Relaxed crystal structures

Ti5N7 (P4/mmm), relaxed in r2SCAN:
{"group": "P4/mmm", "cell": {"a": 2.967, "c": 13.849}, "sites": [["Ti", "1a", 0, 0, 0], ["N", "1c", 0.5, 0.5, 0], ["Ti", "2h", 0.5, 0.5, 0.1552], ["N", "2g", 0, 0, 0.1541], ["Ti", "2g", 0, 0, 0.3076], ["N", "2h", 0.5, 0.5, 0.3044], ["N", "2g", 0, 0, 0.4593]]}

Ti21N23 (P4/mmm), relaxed in r2SCAN:
{"group": "P4/mmm", "cell": {"a": 2.986, "c": 47.717}, "sites": [["Ti", "1a", 0, 0, 0], ["N", "1c", 0.5, 0.5, 0], ["Ti", "2h", 0.5, 0.5, 0.0444], ["N", "2g", 0, 0, 0.0444], ["Ti", "2g", 0, 0, 0.0887], ["N", "2h", 0.5, 0.5, 0.0888], ["Ti", "2h", 0.5, 0.5, 0.1332], ["N", "2g", 0, 0, 0.1331], ["Ti", "2g", 0, 0, 0.1775], ["N", "2h", 0.5, 0.5, 0.1775], ["Ti", "2h", 0.5, 0.5, 0.2219], ["N", "2g", 0, 0, 0.222], ["Ti", "2g", 0, 0, 0.2664], ["N", "2h", 0.5, 0.5, 0.2662], ["Ti", "2h", 0.5, 0.5, 0.3106], ["N", "2g", 0, 0, 0.3107], ["Ti", "2g", 0, 0, 0.355], ["N", "2h", 0.5, 0.5, 0.3551], ["Ti", "2h", 0.5, 0.5, 0.3999], ["N", "2g", 0, 0, 0.3997], ["Ti", "2g", 0, 0, 0.4439], ["N", "2h", 0.5, 0.5, 0.4432], ["N", "2g", 0, 0, 0.4882]]}

Ti21N23 (P4/mmm), relaxed in PBEsol:
{"group": "P4/mmm", "cell": {"a": 2.967, "c": 47.373}, "sites": [["Ti", "1a", 0, 0, 0], ["N", "1c", 0.5, 0.5, 0], ["Ti", "2h", 0.5, 0.5, 0.0444], ["N", "2g", 0, 0, 0.0444], ["Ti", "2g", 0, 0, 0.0887], ["N", "2h", 0.5, 0.5, 0.0888], ["Ti", "2h", 0.5, 0.5, 0.1332], ["N", "2g", 0, 0, 0.1332], ["Ti", "2g", 0, 0, 0.1776], ["N", "2h", 0.5, 0.5, 0.1776], ["Ti", "2h", 0.5, 0.5, 0.222], ["N", "2g", 0, 0, 0.222], ["Ti", "2g", 0, 0, 0.2665], ["N", "2h", 0.5, 0.5, 0.2663], ["Ti", "2h", 0.5, 0.5, 0.3107], ["N", "2g", 0, 0, 0.3109], ["Ti", "2g", 0, 0, 0.3551], ["N", "2h", 0.5, 0.5, 0.3552], ["Ti", "2h", 0.5, 0.5, 0.4], ["N", "2g", 0, 0, 0.3997], ["Ti", "2g", 0, 0, 0.4439], ["N", "2h", 0.5, 0.5, 0.4436], ["N", "2g", 0, 0, 0.4881]]}

Ti34N41 (Amm2), relaxed in r2SCAN:
{"group": "Amm2", "cell": {"a": 30.942, "b": 4.158, "c": 12.587}, "sites": [["Ti", "2a", 0, 0, 0], ["N", "2a", 0, 0, 0.1566], ["Ti", "2a", 0, 0, 0.3134], ["N", "2a", 0, 0, 0.4849], ["N", "2a", 0, 0, 0.8282], ["N", "4c", 0.0682, 0, -0.01], ["Ti", "4c", 0.0645, 0, 0.1565], ["N", "4c", 0.0683, 0, 0.3233], ["Ti", "4c", 0.0652, 0, 0.4937], ["N", "4c", 0.0718, 0, 0.6571], ["Ti", "4c", 0.0655, 0, 0.8199], ["Ti", "4c", 0.1408, 0, -0.0096], ["N", "4c", 0.1375, 0, 0.1566], ["Ti", "4c", 0.1397, 0, 0.3265], ["N", "4c", 0.134, 0, 0.4896], ["Ti", "4c", 0.1404, 0, 0.6524], ["N", "4c", 0.1369, 0, 0.8232], ["N", "4c", 0.2054, 0, -0.0097], ["Ti", "4c", 0.2061, 0, 0.1466], ["N", "4c", 0.2048, 0, 0.3186], ["N", "4c", 0.2059, 0, 0.6615], ["Ti", "4c", 0.2052, 0, 0.8334], ["Ti", "4c", 0.2699, 0, -0.0104], ["N", "4c", 0.274, 0, 0.1567], ["Ti", "4c", 0.2703, 0, 0.3285], ["N", "4c", 0.2776, 0, 0.4918], ["Ti", "4c", 0.2709, 0, 0.6539], ["N", "4c", 0.2731, 0, 0.8235], ["N", "4c", 0.3443, 0, -0.0108], ["Ti", "4c", 0.3453, 0, 0.1604], ["N", "4c", 0.3381, 0, 0.3236], ["Ti", "4c", 0.3472, 0, 0.4837], ["N", "4c", 0.3449, 0, 0.6583], ["Ti", "4c", 0.3462, 0, 0.8264], ["Ti", "4c", 0.413, 0, 0.982], ["N", "4c", 0.4084, 0, 0.1478], ["N", "4c", 0.4104, 0, 0.5031], ["Ti", "4c", 0.4092, 0, 0.6667], ["N", "4c", 0.4071, 0, 0.8226], ["N", "4c", 0.4819, 0, 0.9749]]}

Ti8N9 (C2/m), relaxed in r2SCAN:
{"group": "C2/m", "cell": {"a": 12.622, "b": 4.17, "c": 6.681, "beta": 108.28}, "sites": [["N", "2b", 0, 0.5, 0], ["N", "4i", 0.1723, 0, 0.0025], ["Ti", "4i", 0.3434, 0, -0.0013], ["N", "4i", 0.0585, 0, 0.3488], ["Ti", "4i", 0.2167, 0, 0.3203], ["N", "4i", 0.3887, 0, 0.3313], ["Ti", "4i", 0.5522, 0, 0.3165], ["N", "4i", 0.7223, 0, 0.3331], ["Ti", "4i", 0.8908, 0, 0.3163]]}

Ti16N19 (Fmmm), relaxed in r2SCAN:
{"group": "Fmmm", "cell": {"a": 4.16, "b": 12.554, "c": 57.641}, "sites": [["N", "8i", 0, 0, 0.0096], ["Ti", "8i", 0, 0, 0.05], ["N", "16m", 0, 0.1678, 0.0486], ["Ti", "16m", 0, 0.3371, 0.0514], ["N", "8i", 0, 0, 0.4544], ["N", "8i", 0, 0, 0.0846], ["Ti", "16m", 0, 0.1558, 0.0853], ["N", "16m", 0, 0.3294, 0.0849], ["Ti", "8i", 0, 0, 0.1195], ["N", "16m", 0, 0.1669, 0.1218], ["Ti", "16m", 0, 0.3387, 0.1205], ["N", "8i", 0, 0, 0.377], ["N", "8i", 0, 0, 0.1569], ["Ti", "16m", 0, 0.1617, 0.1597], ["N", "16m", 0, 0.3332, 0.1584], ["Ti", "8i", 0, 0, 0.3394], ["N", "16m", 0, 0.1716, 0.195], ["Ti", "16m", 0, 0.3431, 0.195], ["N", "8i", 0, 0, 0.305], ["N", "8i", 0, 0, 0.233], ["Ti", "16m", 0, 0.1618, 0.2303], ["N", "16m", 0, 0.3331, 0.2316], ["Ti", "8i", 0, 0, 0.2705]]}

Ti4N5 (Fmmm), relaxed in r2SCAN:
{"group": "Fmmm", "cell": {"a": 4.156, "b": 12.589, "c": 57.406}, "sites": [["N", "16m", 0, 0.3363, 0.0097], ["Ti", "8i", 0, 0, 0.0507], ["N", "16m", 0, 0.1652, 0.0482], ["Ti", "16m", 0, 0.3384, 0.0495], ["N", "8i", 0, 0, 0.4549], ["N", "8i", 0, 0, 0.0841], ["Ti", "16m", 0, 0.1584, 0.0845], ["N", "16m", 0, 0.3286, 0.0844], ["Ti", "8i", 0, 0, 0.1191], ["N", "16m", 0, 0.1668, 0.1213], ["Ti", "16m", 0, 0.3391, 0.1201], ["N", "8i", 0, 0, 0.3776], ["N", "8i", 0, 0, 0.1566], ["Ti", "16m", 0, 0.1615, 0.1594], ["N", "16m", 0, 0.3332, 0.158], ["Ti", "8i", 0, 0, 0.3397], ["N", "16m", 0, 0.1718, 0.1948], ["Ti", "16m", 0, 0.3432, 0.1948], ["N", "8i", 0, 0, 0.3052], ["N", "8i", 0, 0, 0.2329], ["Ti", "16m", 0, 0.1614, 0.2303], ["N", "16m", 0, 0.3332, 0.2316], ["Ti", "8i", 0, 0, 0.2706]]}

Ti24N31 (Cmmm), relaxed in r2SCAN:
{"group": "Cmmm", "cell": {"a": 4.151, "b": 12.571, "c": 22.381}, "sites": [["N", "8n", 0, 0.3366, 0.0247], ["Ti", "4k", 0, 0, 0.1304], ["N", "8n", 0, 0.1653, 0.1235], ["Ti", "8n", 0, 0.3381, 0.1271], ["N", "4l", 0, 0.5, 0.1159], ["N", "4k", 0, 0, 0.2159], ["Ti", "8n", 0, 0.1583, 0.217], ["N", "8n", 0, 0.3287, 0.2166], ["Ti", "4k", 0, 0, 0.3057], ["N", "8n", 0, 0.1668, 0.3113], ["Ti", "8n", 0, 0.3389, 0.3081], ["N", "4l", 0, 0.5, 0.3143], ["N", "4k", 0, 0, 0.4019], ["Ti", "8n", 0, 0.1617, 0.4092], ["N", "8n", 0, 0.3332, 0.4056], ["Ti", "4l", 0, 0.5, 0.4114], ["N", "4j", 0, 0.1717, 0.5], ["Ti", "4j", 0, 0.3433, 0.5], ["N", "2c", 0.5, 0, 0.5]]}

Ti24N31 (C2/m), relaxed in r2SCAN:
{"group": "C2/m", "cell": {"a": 9.581, "b": 4.097, "c": 29.502, "beta": 95.6}, "sites": [["N", "2b", 0, 0.5, 0], ["Ti", "4i", 0.724, 0, 0.0337], ["Ti", "4i", 0.4286, 0, 0.0581], ["Ti", "4i", 0.1233, 0, 0.0933], ["Ti", "4i", 0.5395, 0, 0.1565], ["Ti", "4i", 0.2689, 0, 0.1857], ["Ti", "4i", 0.9502, 0, 0.2335], ["Ti", "4i", 0.6721, 0, 0.2588], ["Ti", "4i", 0.1098, 0, 0.3254], ["Ti", "4i", 0.8085, 0, 0.3531], ["Ti", "4i", 0.5059, 0, 0.3841], ["Ti", "4i", 0.934, 0, 0.449], ["Ti", "4i", 0.66, 0, 0.4758], ["N", "4i", 0.2273, 0, 0.0341], ["N", "4i", 0.9235, 0, 0.0628], ["N", "4i", 0.6202, 0, 0.0931], ["N", "4i", 0.3466, 0, 0.1305], ["N", "4i", 0.0723, 0, 0.158], ["N", "4i", 0.7544, 0, 0.1994], ["N", "4i", 0.4694, 0, 0.2201], ["N", "4i", 0.1494, 0, 0.2595], ["N", "4i", 0.8757, 0, 0.2892], ["N", "4i", 0.6092, 0, 0.3255], ["N", "4i", 0.3072, 0, 0.3543], ["N", "4i", 0.0053, 0, 0.3838], ["N", "4i", 0.7366, 0, 0.4205], ["N", "4i", 0.4617, 0, 0.4492], ["N", "4i", 0.1425, 0, 0.4896]]}

Ti24N31 (C2/m), relaxed in r2SCAN:
{"group": "C2/m", "cell": {"a": 12.549, "b": 4.155, "c": 22.791, "beta": 100.38}, "sites": [["N", "2b", 0, 0.5, 0], ["N", "4i", 0.1715, 0, 0], ["Ti", "4i", 0.3431, 0, 0], ["N", "4i", 0.0321, 0, 0.0979], ["Ti", "4i", 0.1915, 0, 0.0908], ["Ti", "4i", 0.8679, 0, 0.0909], ["N", "4i", 0.364, 0, 0.0942], ["N", "4i", 0.6977, 0, 0.0943], ["Ti", "4i", 0.5291, 0, 0.0886], ["Ti", "4i", 0.0638, 0, 0.1944], ["N", "4i", 0.2287, 0, 0.1886], ["N", "4i", 0.8947, 0, 0.1882], ["Ti", "4i", 0.4013, 0, 0.1916], ["Ti", "4i", 0.7244, 0, 0.1923], ["N", "4i", 0.5607, 0, 0.1854], ["N", "4i", 0.0928, 0, 0.2839], ["Ti", "4i", 0.2484, 0, 0.2832], ["Ti", "4i", 0.936, 0, 0.2823], ["N", "4i", 0.4218, 0, 0.2829], ["N", "4i", 0.7632, 0, 0.2831], ["Ti", "4i", 0.1213, 0, 0.3728], ["N", "4i", 0.2911, 0, 0.3766], ["N", "4i", 0.956, 0, 0.3758], ["Ti", "4i", 0.7855, 0, 0.3721], ["Ti", "4i", 0.4582, 0, 0.3689], ["N", "4i", 0.6241, 0, 0.3835], ["N", "4i", 0.1511, 0, 0.4756], ["N", "4i", 0.8305, 0, 0.475]]}
